Relaxed structures: Pm-3m Ni3Si(110) on I4/mmm TiAl3(112)

3 cells of Ni3Si(110) on 2 of TiAl3(112), with [1-10] along [11-1]; the film is strained by +4.0% and +3.4% in the plane and −1.9% along its normal. The learned potential PET-MAD placed the film on the substrate, for up to three pairs of terminations. DFT then relaxed up to 6 Å on each side of the interface, with the rest of the substrate held and the rest of the film rigid, and the same atoms of each slab alone.

The interface (36 Al, 45 Ni, 15 Si and 12 Ti atoms), relaxed in r2SCAN+rVV10:
108
Lattice="5.0545 0 0 0 10.7922 0 0 0 38.4" pbc="T T F"
Al 2.72 0.004 7.308
Al 2.72 5.4 7.308
Al 0.319 1.389 7.361
Ti 2.913 2.7 7.415
Al 0.317 4.015 7.362
Al 0.319 6.785 7.361
Ti 2.913 8.097 7.415
Al 0.317 9.411 7.362
Ti 4.329 0.001 9.604
Al 1.809 1.349 9.633
Al 1.81 4.047 9.633
Ti 4.329 5.397 9.604
Al 1.809 6.745 9.633
Al 1.81 9.443 9.633
Al 4.361 2.699 9.668
Al 4.361 8.095 9.668
Al 0.734 0 11.914
Al 3.261 1.349 11.914
Ti 0.734 2.698 11.914
Al 3.261 4.047 11.914
Al 0.734 5.396 11.914
Al 3.261 6.745 11.914
Ti 0.734 8.094 11.914
Al 3.261 9.443 11.914
Ti 2.174 0 14.195
Al 4.701 1.349 14.195
Al 2.174 2.698 14.195
Al 4.701 4.047 14.195
Ti 2.174 5.396 14.195
Al 4.701 6.745 14.195
Al 2.174 8.094 14.195
Al 4.701 9.443 14.195
Al 3.594 0.006 16.466
Al 1.133 1.323 16.481
Ti 3.605 2.698 16.516
Al 1.133 4.072 16.481
Al 3.594 5.389 16.466
Al 1.067 6.759 16.454
Ti 3.638 8.094 16.495
Al 1.067 9.429 16.454
Al 0.244 2.698 18.547
Al 2.586 6.776 18.619
Al 2.585 9.412 18.619
Ti 5.033 0.06 18.731
Ti 5.032 5.336 18.729
Al 2.516 1.21 19.083
Al 2.516 4.185 19.087
Al 5.052 8.093 19.122
Ni 3.856 2.695 20.438
Ni 1.276 6.35 20.544
Ni 1.275 9.832 20.544
Ni 1.275 2.695 20.596
Ni 3.824 6.307 20.606
Ni 3.825 9.875 20.607
Si 0.045 0.878 21.692
Ni 2.574 0.893 21.71
Si 0.045 4.512 21.692
Ni 2.575 4.497 21.711
Si 0.009 8.091 21.788
Ni 2.559 8.091 21.837
Ni 3.874 2.694 22.854
Ni 1.279 6.261 22.923
Ni 1.279 9.921 22.923
Ni 1.338 2.695 22.956
Ni 3.811 6.266 22.974
Ni 3.811 9.915 22.974
Ni 0.035 0.913 24.115
Si 2.564 0.909 24.103
Ni 0.034 4.476 24.115
Si 2.564 4.481 24.103
Ni 0.044 8.091 24.131
Si 2.564 8.091 24.138
Ni 1.281 2.695 25.338
Ni 3.801 2.695 25.285
Ni 1.316 6.284 25.311
Ni 3.846 6.288 25.339
Ni 1.316 9.898 25.311
Ni 3.847 9.894 25.34
Si 0.04 0.896 26.504
Ni 2.567 0.896 26.504
Si 0.04 4.493 26.504
Ni 2.567 4.493 26.504
Si 0.04 8.091 26.504
Ni 2.567 8.091 26.504
Ni 1.314 2.694 27.714
Ni 3.821 2.694 27.712
Ni 1.314 6.292 27.714
Ni 3.821 6.292 27.712
Ni 1.314 9.889 27.714
Ni 3.821 9.889 27.712
Ni 0.039 0.897 28.822
Ni 0.039 4.494 28.822
Ni 0.039 8.091 28.822
Si 2.571 0.897 28.872
Si 2.571 4.494 28.872
Si 2.571 8.091 28.872
Ni 1.27 2.696 30.162
Ni 3.858 2.696 30.161
Ni 1.27 6.293 30.162
Ni 3.858 6.293 30.161
Ni 1.27 9.89 30.162
Ni 3.858 9.891 30.161
Si 0.037 0.897 31.088
Ni 2.564 0.896 31.127
Si 0.037 4.494 31.088
Ni 2.564 4.494 31.127
Si 0.037 8.092 31.088
Ni 2.564 8.091 31.127

The strained slab of Pm-3m Ni3Si(110) alone (45 Ni and 15 Si atoms), relaxed in r2SCAN+rVV10:
60
Lattice="5.0545 0 0 0 10.7922 0 0 0 24" pbc="T T F"
Ni 1.273 2.694 6.774
Ni 3.868 2.695 6.774
Ni 1.273 6.292 6.774
Ni 3.868 6.292 6.774
Ni 1.273 9.889 6.774
Ni 3.868 9.889 6.774
Si 0.043 0.896 7.762
Si 0.043 4.493 7.762
Si 0.043 8.091 7.762
Ni 2.569 0.895 7.873
Ni 2.569 4.493 7.873
Ni 2.569 8.09 7.873
Ni 1.312 2.694 9.064
Ni 3.827 2.694 9.063
Ni 1.312 6.292 9.064
Ni 3.827 6.291 9.063
Ni 1.312 9.889 9.064
Ni 3.827 9.889 9.063
Ni 0.042 0.895 10.207
Si 2.57 0.896 10.23
Ni 0.042 4.493 10.207
Si 2.57 4.493 10.23
Ni 0.042 8.09 10.207
Si 2.57 8.09 10.23
Ni 1.306 2.694 11.428
Ni 3.832 2.694 11.427
Ni 1.306 6.291 11.428
Ni 3.832 6.291 11.427
Ni 1.306 9.889 11.428
Ni 3.832 9.889 11.427
Si 0.042 0.895 12.606
Ni 2.57 0.895 12.606
Si 0.042 4.492 12.606
Ni 2.57 4.492 12.606
Si 0.042 8.09 12.606
Ni 2.57 8.09 12.606
Ni 1.316 2.693 13.817
Ni 3.823 2.694 13.815
Ni 1.316 6.291 13.817
Ni 3.823 6.291 13.815
Ni 1.316 9.888 13.817
Ni 3.823 9.888 13.815
Ni 0.041 0.896 14.925
Ni 0.041 4.493 14.925
Ni 0.041 8.091 14.925
Si 2.573 0.896 14.974
Si 2.573 4.493 14.974
Si 2.573 8.091 14.974
Ni 1.272 2.695 16.265
Ni 3.86 2.695 16.264
Ni 1.272 6.292 16.265
Ni 3.86 6.292 16.264
Ni 1.272 9.89 16.265
Ni 3.86 9.89 16.264
Si 0.039 0.896 17.19
Ni 2.566 0.896 17.23
Si 0.039 4.494 17.19
Ni 2.566 4.493 17.23
Si 0.039 8.091 17.19
Ni 2.566 8.091 17.23

The interface (36 Al, 45 Ni, 15 Si and 12 Ti atoms), relaxed in r2SCAN+rVV10:
108
Lattice="5.0545 0 0 0 10.7922 0 0 0 38.4" pbc="T T F"
Al 2.72 0.004 7.277
Al 0.319 1.389 7.33
Al 0.317 4.015 7.332
Al 2.72 5.4 7.277
Al 0.319 6.785 7.33
Al 0.317 9.411 7.332
Ti 2.913 2.7 7.384
Ti 2.913 8.097 7.384
Ti 4.329 0.001 9.574
Al 1.809 1.349 9.602
Al 4.361 2.699 9.637
Al 1.81 4.047 9.602
Ti 4.329 5.397 9.574
Al 1.809 6.745 9.602
Al 4.361 8.095 9.637
Al 1.81 9.443 9.602
Al 0.734 0 11.883
Al 3.261 1.349 11.883
Ti 0.734 2.698 11.883
Al 3.261 4.047 11.883
Al 0.734 5.396 11.883
Al 3.261 6.745 11.883
Ti 0.734 8.094 11.883
Al 3.261 9.443 11.883
Ti 2.174 0 14.165
Al 4.701 1.349 14.165
Al 2.174 2.698 14.165
Al 4.701 4.047 14.165
Ti 2.174 5.396 14.165
Al 4.701 6.745 14.165
Al 2.174 8.094 14.165
Al 4.701 9.443 14.165
Al 3.618 0.018 16.395
Al 1.084 1.385 16.424
Al 1.08 4.058 16.44
Al 1.1 6.758 16.417
Al 1.119 9.485 16.44
Ti 3.658 2.704 16.527
Al 3.651 5.418 16.451
Ti 3.602 8.132 16.465
Al 2.617 1.347 18.633
Al 2.589 4.089 18.613
Al 0.143 8.145 18.552
Ti 5.033 10.782 18.609
Al 2.533 6.714 18.695
Ti 5.025 5.485 18.866
Al 0.181 2.64 19.009
Al 2.51 9.481 19.06
Ni 1.357 0.551 20.52
Ni 1.318 7.689 20.502
Ni 1.302 4.096 20.6
Si 3.789 0.513 20.718
Si 3.914 7.601 20.721
Si 3.88 4.115 20.787
Ni 2.598 5.909 21.633
Ni 0 9.523 21.58
Ni 0.042 2.264 21.674
Ni 2.619 2.321 21.686
Ni 0.071 5.882 21.718
Ni 2.573 9.466 21.655
Si 1.3 0.478 22.925
Si 1.291 7.723 22.916
Ni 3.81 0.493 22.972
Si 1.303 4.091 22.955
Ni 3.822 4.108 23.009
Ni 3.844 7.712 22.964
Ni 0.04 2.297 24.094
Ni 2.553 2.299 24.099
Ni 0.038 5.907 24.117
Ni 2.548 5.922 24.071
Ni 0.057 9.508 24.064
Ni 2.57 9.487 24.098
Ni 1.305 0.504 25.292
Si 3.831 0.502 25.337
Ni 1.313 4.106 25.295
Ni 1.298 7.706 25.29
Si 3.833 7.704 25.339
Si 3.838 4.111 25.355
Ni 0.039 2.308 26.491
Ni 2.566 2.308 26.491
Ni 0.039 5.905 26.491
Ni 2.566 5.905 26.491
Ni 0.039 9.502 26.491
Ni 2.566 9.502 26.491
Si 1.304 0.509 27.686
Ni 3.829 0.509 27.695
Si 1.304 4.107 27.686
Ni 3.829 4.107 27.695
Si 1.304 7.704 27.686
Ni 3.829 7.704 27.695
Ni 0.04 2.308 28.849
Ni 2.559 2.308 28.846
Ni 0.04 5.905 28.849
Ni 2.559 5.905 28.846
Ni 0.04 9.503 28.849
Ni 2.559 9.502 28.846
Ni 1.303 0.509 30.035
Ni 1.303 4.106 30.035
Ni 1.303 7.704 30.035
Si 3.834 0.511 30.16
Si 3.834 4.108 30.16
Si 3.834 7.706 30.16
Ni 2.619 2.309 31.145
Ni 5.051 2.307 31.149
Ni 2.619 5.906 31.145
Ni 5.051 5.904 31.149
Ni 2.619 9.504 31.145
Ni 5.051 9.501 31.149

The strained slab of Pm-3m Ni3Si(110) alone (45 Ni and 15 Si atoms), relaxed in r2SCAN+rVV10:
60
Lattice="5.0545 0 0 0 10.7922 0 0 0 24" pbc="T T F"
Ni 1.291 0.549 6.75
Si 3.818 0.549 6.815
Ni 1.291 4.147 6.75
Si 3.818 4.147 6.815
Ni 1.291 7.744 6.75
Si 3.818 7.744 6.815
Ni 2.582 2.348 7.73
Ni 5.053 2.348 7.729
Ni 2.582 5.945 7.73
Ni 5.053 5.945 7.729
Ni 2.582 9.543 7.73
Ni 5.053 9.543 7.729
Si 1.293 0.549 9.009
Si 1.293 4.147 9.009
Si 1.293 7.744 9.009
Ni 3.819 0.549 9.075
Ni 3.819 4.146 9.075
Ni 3.819 7.744 9.075
Ni 0.039 2.348 10.176
Ni 2.545 2.348 10.177
Ni 0.039 5.945 10.176
Ni 2.545 5.945 10.177
Ni 0.039 9.543 10.176
Ni 2.545 9.543 10.177
Ni 1.291 0.549 11.383
Si 3.82 0.549 11.421
Ni 1.291 4.146 11.383
Si 3.82 4.147 11.421
Ni 1.291 7.744 11.383
Si 3.82 7.744 11.421
Ni 0.027 2.347 12.574
Ni 2.555 2.347 12.574
Ni 0.027 5.945 12.574
Ni 2.555 5.945 12.574
Ni 0.027 9.542 12.574
Ni 2.555 9.542 12.574
Si 1.293 0.549 13.769
Ni 3.818 0.549 13.778
Si 1.293 4.147 13.769
Ni 3.818 4.147 13.778
Si 1.293 7.744 13.769
Ni 3.818 7.744 13.778
Ni 0.029 2.348 14.932
Ni 2.548 2.348 14.929
Ni 0.029 5.945 14.932
Ni 2.548 5.945 14.929
Ni 0.029 9.543 14.932
Ni 2.548 9.542 14.929
Ni 1.292 0.549 16.118
Ni 1.292 4.146 16.118
Ni 1.292 7.744 16.118
Si 3.823 0.551 16.243
Si 3.823 4.148 16.243
Si 3.823 7.746 16.243
Ni 2.608 2.349 17.228
Ni 5.04 2.346 17.231
Ni 2.608 5.946 17.228
Ni 5.04 5.944 17.231
Ni 2.608 9.544 17.228
Ni 5.04 9.541 17.231

The interface (36 Al, 45 Ni, 15 Si and 12 Ti atoms), relaxed in r2SCAN+rVV10:
108
Lattice="5.0545 0 0 0 10.7922 0 0 0 38.4" pbc="T T F"
Al 2.72 0.004 7.036
Al 2.72 5.4 7.036
Al 0.319 1.389 7.09
Ti 2.913 2.7 7.144
Al 0.317 4.015 7.091
Al 0.319 6.785 7.09
Ti 2.913 8.097 7.144
Al 0.317 9.411 7.091
Ti 4.329 0.001 9.333
Ti 4.329 5.397 9.333
Al 1.809 1.349 9.361
Al 4.361 2.699 9.396
Al 1.81 4.047 9.361
Al 1.809 6.745 9.361
Al 4.361 8.095 9.396
Al 1.81 9.443 9.361
Al 0.734 0 11.642
Al 3.261 1.349 11.642
Ti 0.734 2.698 11.642
Al 3.261 4.047 11.642
Al 0.734 5.396 11.642
Al 3.261 6.745 11.642
Ti 0.734 8.094 11.642
Al 3.261 9.443 11.642
Ti 2.174 0 13.924
Al 4.701 1.349 13.924
Al 2.174 2.698 13.924
Al 4.701 4.047 13.924
Ti 2.174 5.396 13.924
Al 4.701 6.745 13.924
Al 2.174 8.094 13.924
Al 4.701 9.443 13.924
Al 3.725 5.398 16.12
Al 1.052 1.36 16.221
Ti 3.622 2.7 16.213
Al 1.127 4.041 16.186
Al 1.126 6.754 16.186
Ti 3.622 8.096 16.213
Al 1.052 9.435 16.221
Al 3.598 0.001 16.276
Al 2.727 4.148 18.302
Al 2.725 6.649 18.302
Al 2.456 1.556 18.465
Ti 0.113 5.399 18.508
Al 2.455 9.242 18.466
Al 4.945 2.682 18.622
Al 4.943 8.116 18.625
Ti 4.837 0.003 18.868
Ni 2.027 0.005 20.044
Ni 1.508 3.524 20.058
Ni 1.51 7.279 20.059
Ni 3.316 5.401 20.573
Ni 3.452 1.849 20.795
Ni 3.452 8.954 20.796
Si 0.831 1.688 21.035
Si 0.831 9.114 21.035
Si 0.897 5.401 21.106
Ni 4.713 0.005 21.983
Ni 4.761 3.636 21.96
Ni 4.762 7.167 21.96
Ni 2.291 3.631 22.224
Ni 2.291 7.172 22.224
Ni 2.266 0.006 22.288
Ni 0.839 1.82 23.329
Si 3.411 1.825 23.321
Si 3.451 5.402 23.266
Ni 0.839 8.984 23.329
Si 3.411 8.979 23.321
Ni 0.882 5.402 23.373
Ni 4.606 0.006 24.475
Ni 2.103 3.591 24.548
Ni 4.613 3.611 24.476
Ni 2.102 7.214 24.549
Ni 4.613 7.193 24.475
Ni 2.073 0.006 24.564
Si 0.862 1.805 25.722
Ni 3.389 1.805 25.722
Si 0.862 5.402 25.722
Ni 3.389 5.402 25.722
Si 0.862 9 25.722
Ni 3.389 9 25.722
Ni 2.074 0.006 26.861
Ni 2.074 3.603 26.861
Ni 2.074 7.201 26.861
Ni 4.593 0.005 26.98
Ni 4.593 3.603 26.98
Ni 4.593 7.2 26.98
Ni 0.858 1.805 28.081
Si 3.415 1.805 28.105
Ni 0.858 5.403 28.081
Si 3.415 5.403 28.105
Ni 0.858 9 28.081
Si 3.415 9 28.105
Ni 2.262 0.006 29.188
Ni 2.262 3.604 29.188
Ni 2.262 7.201 29.188
Ni 4.781 0.006 29.467
Ni 4.781 3.604 29.467
Ni 4.781 7.201 29.467
Si 0.859 1.807 30.397
Ni 3.365 1.806 30.431
Si 0.859 5.405 30.397
Ni 3.365 5.403 30.431
Si 0.859 9.002 30.397
Ni 3.365 9.001 30.431
Ni 1.69 0.007 31.408
Ni 1.69 3.605 31.408
Ni 1.69 7.202 31.408

The strained slab of Pm-3m Ni3Si(110) alone (45 Ni and 15 Si atoms), relaxed in r2SCAN+rVV10:
60
Lattice="5.0545 0 0 0 10.7922 0 0 0 25.6" pbc="T T F"
Ni 1.652 0.008 7.126
Ni 1.652 3.605 7.126
Ni 1.652 7.203 7.126
Si 0.763 1.806 8.126
Ni 3.301 1.806 8.1
Si 0.763 5.404 8.126
Ni 3.301 5.404 8.1
Si 0.763 9.001 8.126
Ni 3.301 9.001 8.1
Ni 4.697 0.008 9.093
Ni 4.697 3.605 9.093
Ni 4.697 7.202 9.093
Ni 2.191 0.008 9.323
Ni 2.192 3.605 9.323
Ni 2.191 7.203 9.323
Si 3.372 1.806 10.437
Si 3.372 5.404 10.437
Si 3.372 9.001 10.437
Ni 0.811 1.806 10.451
Ni 0.811 5.404 10.451
Ni 0.811 9.001 10.451
Ni 2.073 0.008 11.644
Ni 4.586 0.008 11.607
Ni 2.073 3.605 11.644
Ni 4.586 3.605 11.606
Ni 2.073 7.203 11.644
Ni 4.586 7.203 11.607
Si 0.822 1.806 12.828
Ni 3.349 1.806 12.828
Si 0.822 5.404 12.828
Ni 3.349 5.404 12.828
Si 0.822 9.001 12.828
Ni 3.349 9.001 12.828
Ni 2.034 0.008 13.967
Ni 2.034 3.605 13.967
Ni 2.034 7.202 13.967
Ni 4.553 0.007 14.086
Ni 4.553 3.605 14.086
Ni 4.553 7.202 14.086
Ni 0.818 1.807 15.187
Si 3.375 1.807 15.211
Ni 0.818 5.404 15.187
Si 3.375 5.404 15.211
Ni 0.818 9.002 15.187
Si 3.375 9.002 15.211
Ni 2.222 0.008 16.294
Ni 2.222 3.605 16.294
Ni 2.222 7.203 16.294
Ni 4.742 0.008 16.573
Ni 4.742 3.605 16.573
Ni 4.742 7.203 16.573
Si 0.819 1.809 17.503
Ni 3.325 1.807 17.537
Si 0.819 5.407 17.503
Ni 3.325 5.405 17.537
Si 0.819 9.004 17.503
Ni 3.325 9.002 17.537
Ni 1.65 0.009 18.514
Ni 1.65 3.607 18.514
Ni 1.65 7.204 18.514
